Relaxed structures from a DFT study of self-trapped holes (a peroxide at charge +2) in amorphous In-Ga oxide (In:Ga = 2:1)

They can include metastable forms and reference structures, such as a clean host or a free molecule. Learned potentials proposed many of the starting structures, and made any amorphous part.

A periodic cell (Ga24In48O108, charge +2), relaxed in r2SCAN:
180
Lattice="13.2072 0 0 0 13.2072 0 0 0 13.2072" pbc="T T T"
In 2.733 8.179 -0.001
O 12.927 0.822 0.097
Ga 12.515 7.692 0.08
O 4.768 7.657 0.221
Ga 1.571 0.426 0.314
O 8.975 1.978 0.294
O 9.738 11.549 0.302
O 12.847 3.788 0.409
In 5.452 5.644 0.379
O 0.627 8.978 0.369
In 1.501 5.154 0.544
O 3.747 4.206 0.615
Ga 11.334 4.737 0.927
O 6.448 9.906 0.869
In 11.261 12.919 0.956
O 10.052 1.508 1.183
In 7.811 11.473 1.172
Ga 3.517 11.239 1.294
In 7.17 2.791 1.384
O 12.037 6.421 1.452
O 2.2 6.879 1.548
O 1.786 12.041 1.477
O 6.894 4.818 1.616
In 0.162 10.598 1.673
O 5.264 1.787 1.809
O 8.721 7.479 1.801
O 3.504 9.475 1.848
O 1.77 1.415 1.973
In 5.499 8.79 2.24
In 13.126 2.668 2.349
In 3.398 2.904 2.266
O 1.462 4.116 2.392
O 11.907 11.689 2.528
O 11.231 3.874 2.608
O 7.292 12.853 2.694
O 8.813 10.548 2.818
O 11.895 1.12 2.933
Ga 9.285 8.848 2.897
O 5.696 6.896 2.98
O 4.015 12.132 2.969
In 7.727 6.114 3.05
Ga 11.553 6.761 3.145
Ga 2.384 0.016 3.157
O 8.129 2.755 3.203
In 2.378 8.27 3.241
O 0.628 9.315 3.194
In 10.024 1.98 3.315
O 11.055 8.517 3.307
In 5.587 0.543 3.479
O 3.534 1.335 3.95
O 3.69 4.139 3.965
O 6.103 9.826 4.001
O 10.066 5.958 4.104
In 1.491 5.19 4.193
In 8.2 11.865 4.314
O 12.788 6.178 4.358
O 8.373 8.045 4.414
In 12.07 12.737 4.377
O 1.073 12.755 4.359
O 9.78 0.061 4.535
In 4.839 5.848 4.565
O 2.892 6.735 4.566
O 0.044 3.401 4.678
In 12.5 9.274 4.729
O 3.199 9.594 4.728
In 11.396 4.422 4.923
O 7.011 5.256 4.864
In 4.667 11.083 4.915
O 5.99 2.056 5.009
O 9.978 2.898 5.315
In 7.787 3.207 5.257
O 6.351 12.6 5.251
Ga 9.759 7.273 5.404
Ga 7.002 9.016 5.402
O 11.586 10.953 5.387
In 3.993 2.76 5.557
O 0.787 8.328 5.904
O 8.281 10.348 5.937
O 11.151 8.223 6.122
In 1.81 0.139 6.172
O 3.693 12.52 6.176
O 12.117 0.511 6.308
O 6.253 7.564 6.295
Ga 2.424 9.077 6.263
O 2.145 2.183 6.426
Ga 0.726 3.308 6.399
O 4.456 4.837 6.443
O 1.312 5.095 6.401
In 10.013 0.705 6.536
Ga 6.244 0.837 6.532
Ga 7.235 5.957 6.742
O 5.5 10.265 6.811
O 8.025 1.456 6.882
O 11.628 5.304 6.926
O 8.948 6.595 6.877
In 12.909 6.968 7.01
In 10.468 10.217 6.976
O 7.488 4.076 7.173
O 4.94 2.082 7.38
In 2.877 6.006 7.392
O 3.535 8.013 7.426
O 2.077 10.435 7.477
In 7.367 11.283 7.692
O 9.523 11.985 7.705
O 12.822 2.953 7.801
In 4.029 11.481 7.952
O 5.993 12.837 8.024
O 1.127 13.013 8.08
In 5.434 4.168 8.235
O 12.341 10.173 8.168
In 5.541 8.425 8.257
In 12.577 0.986 8.383
Ga 11.783 4.298 8.499
O 6.527 6.09 8.529
O 1.315 7.098 8.529
Ga 0.549 11.298 8.532
O 10.406 1.332 8.568
In 8.598 2.741 8.612
In 9.93 6.736 8.653
O 9.952 8.932 8.68
O 7.274 9.452 8.684
O 11.916 7.257 8.941
O 10.007 4.403 9.098
O 3.811 5.314 9.088
In 2.385 8.841 9.224
In 5.047 1.157 9.275
O 6.499 2.809 9.416
O 4.186 9.915 9.378
Ga 11.683 9.149 9.586
O 12.329 12.516 9.726
In 10.157 12.606 9.749
O 3.621 12.757 9.714
O 12.764 4.809 9.963
O 1.486 10.584 9.95
O 8.238 11.841 10.096
In 8.637 9.716 10.171
O 3.695 2.498 10.324
In 0.37 6.697 10.395
O 5.468 7.611 10.416
O 0.273 1.655 10.493
In 2.302 0.963 10.636
O 8.579 1.647 10.58
In 7.039 6.033 10.589
Ga 4.028 6.374 10.576
O 9.217 6.554 10.611
O 10.633 10.435 10.704
O 12.894 8.696 10.931
O 5.955 0.603 11.028
O 2.564 7.436 11.012
O 7.977 4.224 11.137
Ga 9.771 4.725 11.146
Ga 7.051 2.546 11.174
In 3.994 11.18 11.164
O 6.015 10.697 11.296
Ga 6.993 12.288 11.364
Ga 12.722 0.133 11.473
O 10.92 3.264 11.502
In 13.084 3.466 11.525
O 4.82 5.038 11.591
O 10.827 0.255 11.678
Ga 9.893 1.806 11.845
In 0.738 10.373 11.831
O 1.312 12.653 11.806
O 1.847 4.194 11.884
Ga 3.574 3.502 11.964
O 8.373 9.113 12.082
In 6.243 8.789 12.265
O 0.203 6.343 12.437
O 2.77 10.09 12.421
O 7.098 6.73 12.567
Ga 10.687 10.317 12.564
O 3.002 1.496 12.692
O 6.144 2.698 12.73
O 10.117 5.398 12.923
In 9.129 7.298 12.922
O 12.356 11.213 12.929
In 5.18 0.786 13.082
O 10.894 8.547 13.123
O 4.195 12.183 13.114
O 7.106 12.896 13.076

A periodic cell (Ga24In48O108, charge +2), relaxed in HSE06:
180
Lattice="13.2072 0 0 0 13.2072 0 0 0 13.2072" pbc="T T T"
O 12.903 0.816 0.133
Ga 12.536 7.691 0.067
O 4.785 7.674 0.2
Ga 1.533 0.407 0.346
O 9.727 11.46 0.294
O 9.136 2.116 0.421
O 12.852 3.793 0.387
In 5.455 5.666 0.363
O 0.632 8.987 0.357
In 1.49 5.168 0.544
O 3.774 4.193 0.618
Ga 11.334 4.739 0.895
O 6.55 9.839 0.881
In 11.225 12.874 0.89
In 7.822 11.474 1.183
O 9.664 1.116 1.319
In 7.153 2.815 1.395
O 12.052 6.411 1.437
Ga 3.518 11.277 1.363
O 2.213 6.904 1.488
O 1.778 12.039 1.492
O 6.861 4.838 1.626
In 0.144 10.596 1.66
O 5.256 1.782 1.824
O 8.745 7.46 1.802
O 3.525 9.492 1.828
O 1.754 1.423 2
In 5.507 8.815 2.241
In 13.116 2.675 2.341
In 3.389 2.899 2.259
O 1.453 4.126 2.385
O 11.204 3.841 2.546
O 11.927 11.743 2.499
O 7.167 12.75 2.72
O 8.817 10.54 2.832
Ga 9.306 8.847 2.881
O 11.898 1.175 3.007
In 7.701 6.138 3.043
O 5.695 6.936 3.009
O 3.977 12.141 3.025
Ga 11.565 6.755 3.127
Ga 2.356 0.038 3.184
O 8.101 2.746 3.202
In 2.376 8.28 3.199
O 0.637 9.336 3.192
In 10.006 1.972 3.296
O 11.073 8.509 3.293
In 5.557 0.551 3.509
O 3.524 1.342 3.971
O 3.691 4.12 3.956
O 6.088 9.817 4.022
O 10.099 5.953 4.098
In 1.475 5.189 4.193
O 12.797 6.174 4.334
In 8.17 11.859 4.306
O 8.402 8.032 4.401
O 1.057 12.783 4.389
In 12.051 12.753 4.37
O 9.729 0.054 4.527
In 4.814 5.823 4.527
O 2.883 6.727 4.488
O 0.047 3.434 4.698
In 12.506 9.269 4.724
O 3.217 9.563 4.719
In 11.391 4.413 4.916
O 7.001 5.281 4.857
In 4.661 11.07 4.946
O 5.973 2.061 5.029
In 7.776 3.218 5.239
O 9.951 2.923 5.273
O 6.345 12.606 5.291
Ga 9.787 7.259 5.393
Ga 7.044 8.995 5.368
O 11.594 10.949 5.369
In 3.992 2.776 5.566
O 0.786 8.331 5.911
O 8.269 10.352 5.918
O 11.158 8.23 6.108
In 1.847 0.169 6.165
Ga 2.452 9.027 6.249
O 3.691 12.512 6.201
O 12.022 0.509 6.298
O 2.146 2.201 6.425
Ga 0.728 3.33 6.417
O 4.466 4.85 6.429
O 1.353 5.098 6.404
O 6.323 7.61 6.357
In 9.949 0.681 6.524
Ga 6.232 0.852 6.553
Ga 7.253 5.964 6.743
O 5.457 10.295 6.842
O 8.006 1.471 6.884
O 11.685 5.285 6.912
O 8.986 6.559 6.862
In 12.921 6.972 7.01
In 10.465 10.246 6.963
O 7.49 4.071 7.149
O 4.927 2.095 7.408
In 2.896 5.986 7.43
O 3.553 7.989 7.437
O 2.117 10.399 7.448
In 7.338 11.3 7.636
O 9.476 11.984 7.709
O 12.835 2.929 7.816
In 4.028 11.498 7.979
O 5.987 12.854 8.048
O 1.051 12.96 7.999
O 12.314 10.206 8.149
In 5.474 4.157 8.212
In 12.533 0.955 8.328
In 5.553 8.481 8.253
Ga 0.61 11.215 8.399
O 10.349 1.353 8.542
Ga 11.793 4.288 8.491
O 6.562 6.042 8.534
O 1.328 7.104 8.53
In 8.602 2.747 8.608
In 9.94 6.764 8.637
O 9.95 8.946 8.651
O 7.261 9.529 8.697
O 11.919 7.276 8.913
O 10.02 4.393 9.075
O 3.847 5.279 9.09
In 2.413 8.833 9.249
In 5.048 1.162 9.306
O 6.524 2.792 9.422
O 4.182 9.935 9.392
Ga 11.685 9.17 9.57
O 12.225 12.633 9.748
O 3.605 12.765 9.744
In 10.11 12.699 9.77
O 12.782 4.824 9.941
O 1.426 10.55 9.894
In 8.66 9.763 10.142
O 8.273 11.87 10.169
O 3.719 2.476 10.404
In 0.359 6.716 10.377
O 5.501 7.612 10.379
O 0.319 1.683 10.536
Ga 4.068 6.38 10.549
O 8.609 1.659 10.638
In 7.078 6.047 10.571
O 9.232 6.537 10.57
In 2.317 0.962 10.724
O 10.649 10.415 10.693
O 12.887 8.692 10.917
O 2.599 7.425 10.986
O 5.941 0.583 11.052
O 7.988 4.231 11.132
Ga 9.784 4.727 11.113
Ga 7.072 2.555 11.187
In 4.033 11.186 11.189
O 6.034 10.7 11.336
Ga 7.005 12.296 11.404
Ga 12.705 0.192 11.467
O 10.941 3.28 11.479
In 13.108 3.5 11.507
O 4.826 5.059 11.601
O 10.815 0.281 11.78
In 0.722 10.389 11.796
O 1.257 12.643 11.814
Ga 9.911 1.847 11.909
O 1.863 4.197 11.912
Ga 3.599 3.553 11.97
O 8.386 9.048 12.004
In 6.282 8.781 12.263
O 2.745 10.069 12.322
O 0.213 6.347 12.411
Ga 10.693 10.267 12.541
O 7.109 6.715 12.551
O 6.171 2.674 12.746
O 2.987 1.418 12.753
O 10.123 5.402 12.893
In 9.134 7.283 12.92
O 12.346 11.171 12.933
In 5.181 0.773 13.107
O 10.899 8.508 13.108
O 7.123 12.917 13.107
In 2.753 8.202 13.166
O 4.242 12.136 13.159

A periodic cell (Ga24In48O108, charge +1, net moment 1 μB), relaxed in r2SCAN:
180
Lattice="13.2072 0 0 0 13.2072 0 0 0 13.2072" pbc="T T T"
In 2.731 8.22 0.003
O 12.868 0.849 0.073
Ga 12.578 7.633 0.13
O 4.77 7.708 0.245
Ga 1.444 0.367 0.275
O 12.949 3.818 0.41
In 5.41 5.696 0.421
O 0.659 8.963 0.353
O 9.768 11.377 0.423
In 1.646 5.115 0.526
O 3.745 4.318 0.718
Ga 11.356 4.697 0.816
O 6.404 9.903 0.91
In 11.284 12.872 0.986
O 9.979 1.24 1.092
In 7.792 11.377 1.215
Ga 3.524 11.25 1.267
In 7.106 2.817 1.442
O 12.012 6.365 1.443
O 1.782 12.028 1.423
O 6.848 4.835 1.641
O 2.217 6.899 1.554
O 5.255 1.785 1.709
In 0.17 10.559 1.673
O 8.735 7.447 1.809
O 1.771 1.414 1.93
O 3.487 9.497 1.865
In 13.14 2.679 2.338
In 3.386 2.958 2.298
In 5.459 8.796 2.291
O 1.466 4.125 2.425
O 11.182 3.836 2.486
O 11.955 11.684 2.558
O 7.222 12.805 2.624
Ga 9.287 8.819 2.921
O 8.816 10.524 2.864
O 11.978 1.167 3.046
O 5.688 6.901 3.014
O 3.984 12.149 2.97
Ga 2.375 0.051 3.137
In 10.023 1.931 3.103
In 7.718 6.115 3.083
Ga 11.518 6.706 3.134
O 8.12 2.72 3.21
In 2.38 8.253 3.238
O 0.627 9.287 3.203
O 11.062 8.48 3.287
In 5.556 0.551 3.438
O 3.538 1.379 3.906
O 3.687 4.161 4.017
O 6.118 9.847 4.01
O 10.047 5.926 4.126
In 1.482 5.198 4.219
In 8.18 11.888 4.32
O 12.762 6.153 4.356
O 8.379 8.044 4.446
O 1.116 12.75 4.375
In 12.103 12.748 4.386
O 9.777 0.056 4.461
In 4.839 5.863 4.618
O 2.888 6.744 4.6
O 0.037 3.421 4.701
In 12.496 9.224 4.735
O 3.233 9.565 4.723
In 11.374 4.384 4.944
O 7.005 5.226 4.891
In 4.66 11.095 4.912
O 5.965 2.059 4.981
O 9.976 2.854 5.243
O 6.315 12.622 5.204
In 7.794 3.168 5.269
Ga 9.765 7.264 5.434
Ga 7.002 9.061 5.446
O 11.649 10.947 5.385
In 4.008 2.757 5.584
O 0.802 8.306 5.927
O 8.289 10.392 5.951
O 11.197 8.171 6.108
In 1.817 0.138 6.202
O 3.713 12.54 6.197
O 12.147 0.534 6.291
O 6.253 7.556 6.269
Ga 2.457 9.024 6.25
In 10.009 0.829 6.423
O 2.147 2.181 6.412
Ga 0.726 3.308 6.414
O 1.308 5.098 6.423
Ga 6.222 0.819 6.53
O 4.457 4.816 6.491
O 7.98 1.466 6.832
Ga 7.224 5.944 6.758
O 5.537 10.248 6.792
O 8.954 6.549 6.891
O 11.626 5.252 6.974
In 12.9 6.942 7.019
In 10.533 10.369 7.011
O 7.512 4.063 7.216
O 4.957 2.042 7.408
In 2.878 5.972 7.439
O 3.539 7.985 7.449
O 2.143 10.44 7.418
O 9.542 12.163 7.625
In 7.48 11.283 7.788
O 12.893 2.961 7.864
In 4.109 11.473 7.952
O 6.018 12.808 8.048
O 1.131 13.014 8.139
In 5.563 8.424 8.243
O 12.428 10.183 8.153
In 12.521 0.979 8.35
In 5.423 4.114 8.282
O 10.379 1.59 8.399
Ga 0.678 11.234 8.434
O 6.439 6.073 8.497
O 10.043 8.991 8.533
Ga 11.819 4.283 8.568
O 1.317 7.066 8.551
In 8.549 2.77 8.661
In 9.93 6.757 8.671
O 7.32 9.392 8.668
O 11.923 7.223 8.978
O 3.787 5.285 9.149
In 2.391 8.826 9.238
O 10.082 4.5 9.282
In 5.118 1.101 9.377
O 4.207 9.903 9.368
O 6.472 2.756 9.503
Ga 11.74 9.144 9.559
O 12.032 12.647 9.677
O 3.667 12.707 9.748
In 9.896 13.034 9.748
O 1.545 10.597 9.925
O 8.266 11.7 9.925
O 12.759 4.755 10.081
O 3.606 2.384 10.188
In 8.725 9.463 10.167
In 0.38 6.664 10.42
O 8.937 7.125 10.444
O 5.491 7.667 10.404
In 2.19 0.86 10.517
O 0.199 1.635 10.464
O 8.654 1.591 10.512
In 7.052 6.124 10.546
Ga 4.047 6.46 10.553
O 10.667 10.211 10.735
O 13.024 8.695 10.858
O 7.992 4.297 10.95
O 2.592 7.501 11.022
O 6.027 0.409 11.189
Ga 9.817 4.377 11.222
In 4.061 11.15 11.175
Ga 7.105 2.58 11.312
O 6.054 10.62 11.312
Ga 7.112 12.123 11.285
Ga 12.534 0.155 11.419
In 13.134 3.368 11.59
O 4.824 5.187 11.603
Ga 3.769 3.549 11.749
O 1.089 12.588 11.709
O 10.682 0.155 11.785
O 10.865 3.011 11.85
In 0.724 10.404 11.804
O 1.972 4.083 11.883
O 8.418 9.225 12.215
O 5.467 2.792 12.313
In 6.298 8.77 12.314
Ga 9.687 1.601 12.454
O 0.327 6.339 12.468
O 2.779 10.186 12.476
O 2.823 1.254 12.581
O 7.11 6.729 12.587
Ga 10.685 10.203 12.552
O 10.204 5.443 12.736
O 8.01 12.668 12.789
O 8.049 2.389 12.916
In 9.14 7.307 12.891
In 4.878 0.897 12.968
O 12.321 11.123 12.998
O 10.948 8.451 13.136
O 4.484 12.108 13.191

A periodic cell (Ga24In48O108, charge +1, net moment 1 μB), relaxed in HSE06:
180
Lattice="13.2072 0 0 0 13.2072 0 0 0 13.2072" pbc="T T T"
O 4.482 12.096 0.015
O 12.856 0.836 0.133
Ga 12.592 7.625 0.127
O 4.77 7.706 0.229
Ga 1.427 0.33 0.279
O 12.989 3.837 0.351
In 5.402 5.697 0.411
O 0.65 8.973 0.353
O 9.726 11.346 0.387
In 1.69 5.123 0.543
Ga 11.369 4.69 0.745
O 3.763 4.377 0.827
O 6.465 9.83 0.938
In 11.228 12.812 0.936
O 9.984 1.215 1.138
In 7.799 11.334 1.25
Ga 3.518 11.265 1.309
O 12.015 6.348 1.419
O 1.769 12.006 1.425
In 7.097 2.829 1.456
O 2.203 6.934 1.522
O 6.843 4.844 1.634
O 5.263 1.776 1.696
In 0.149 10.556 1.673
O 8.737 7.431 1.826
O 1.788 1.398 1.917
O 3.498 9.5 1.862
In 13.12 2.638 2.215
In 3.371 2.955 2.308
In 5.447 8.797 2.31
O 11.19 3.81 2.388
O 1.434 4.094 2.419
O 11.973 11.735 2.539
O 7.185 12.754 2.633
Ga 9.306 8.802 2.931
O 8.822 10.505 2.897
O 5.681 6.913 3.045
O 3.961 12.15 2.998
O 11.996 1.238 3.147
In 10.044 1.957 3.115
In 7.688 6.122 3.082
Ga 11.524 6.661 3.114
Ga 2.363 0.062 3.154
O 8.126 2.716 3.203
In 2.36 8.255 3.22
O 0.626 9.312 3.215
O 11.074 8.439 3.288
In 5.545 0.543 3.433
O 3.542 1.382 3.902
O 3.653 4.132 4.038
O 6.104 9.828 4.033
O 10.076 5.889 4.128
In 1.453 5.16 4.224
O 12.77 6.137 4.338
In 8.171 11.896 4.321
O 1.112 12.778 4.399
In 12.094 12.753 4.383
O 9.754 0.058 4.46
O 2.861 6.716 4.531
O 8.412 8.029 4.457
In 4.795 5.824 4.581
In 12.492 9.195 4.739
O 3.245 9.539 4.721
O 0.051 3.454 4.776
O 6.986 5.241 4.888
In 4.659 11.079 4.941
O 5.959 2.062 4.965
In 11.395 4.376 4.988
O 9.967 2.875 5.23
In 7.786 3.171 5.249
O 6.293 12.628 5.197
Ga 9.8 7.229 5.426
Ga 7.05 9.055 5.43
O 11.643 10.926 5.363
In 4.009 2.748 5.587
O 0.807 8.307 5.939
O 8.267 10.421 5.948
O 11.227 8.129 6.103
In 1.834 0.156 6.209
Ga 2.474 8.998 6.248
O 3.698 12.524 6.215
O 12.083 0.502 6.296
O 6.326 7.607 6.336
In 9.977 0.832 6.408
O 2.157 2.187 6.429
Ga 6.215 0.822 6.519
Ga 0.75 3.332 6.471
O 4.457 4.83 6.481
O 1.334 5.118 6.462
O 7.965 1.471 6.807
Ga 7.238 5.954 6.756
O 5.505 10.278 6.824
O 8.987 6.507 6.879
O 11.666 5.244 6.994
In 12.925 6.938 7.029
In 10.546 10.425 7.018
O 7.522 4.053 7.189
O 4.963 2.044 7.399
O 2.17 10.411 7.419
In 2.897 5.969 7.476
O 3.556 7.971 7.454
O 9.515 12.178 7.625
In 7.484 11.307 7.79
O 12.901 2.941 7.899
In 4.112 11.479 7.969
O 6.02 12.823 8.049
O 1.086 12.993 8.109
In 5.445 4.112 8.248
In 5.572 8.475 8.237
O 12.412 10.232 8.161
In 12.481 0.959 8.316
O 10.344 1.618 8.367
Ga 0.718 11.2 8.392
O 6.459 6.023 8.493
O 10.05 9.014 8.496
In 8.529 2.773 8.63
Ga 11.829 4.277 8.584
In 9.952 6.777 8.645
O 1.334 7.086 8.569
O 7.309 9.452 8.696
O 11.931 7.245 8.965
O 3.805 5.256 9.163
O 10.103 4.51 9.295
In 2.417 8.83 9.254
In 5.121 1.096 9.379
O 4.21 9.914 9.384
O 6.452 2.763 9.5
Ga 11.742 9.157 9.544
O 11.946 12.742 9.707
O 3.658 12.694 9.759
In 9.849 13.11 9.772
O 1.523 10.579 9.913
O 8.278 11.726 9.95
O 3.575 2.344 10.149
O 12.799 4.778 10.068
In 8.742 9.458 10.149
In 0.38 6.699 10.418
O 8.932 7.14 10.38
O 5.513 7.657 10.37
In 2.175 0.821 10.531
O 8.637 1.637 10.479
O 0.217 1.655 10.501
In 7.077 6.141 10.521
Ga 4.073 6.464 10.543
O 10.663 10.179 10.733
O 13.014 8.705 10.854
O 7.987 4.313 10.962
O 2.626 7.508 11.012
O 5.997 0.367 11.191
Ga 9.812 4.388 11.209
In 4.071 11.147 11.196
Ga 7.113 2.607 11.305
Ga 7.098 12.099 11.289
Ga 12.501 0.214 11.433
O 6.046 10.6 11.356
In 0.018 3.416 11.555
Ga 3.799 3.547 11.626
O 4.818 5.188 11.609
O 1.018 12.583 11.702
O 10.656 0.209 11.833
In 0.702 10.409 11.796
O 10.853 3.058 11.919
O 2.039 4.078 11.909
O 8.425 9.187 12.185
O 5.435 2.769 12.265
In 6.314 8.75 12.324
O 2.754 10.183 12.438
Ga 9.71 1.661 12.535
O 0.364 6.349 12.455
Ga 10.664 10.166 12.549
O 2.81 1.177 12.565
O 7.115 6.721 12.568
O 10.21 5.478 12.696
O 7.974 12.639 12.819
O 8.022 2.365 12.928
In 9.135 7.303 12.911
In 4.86 0.888 12.963
O 12.292 11.095 13.003
O 10.95 8.426 13.136
In 2.736 8.238 13.192
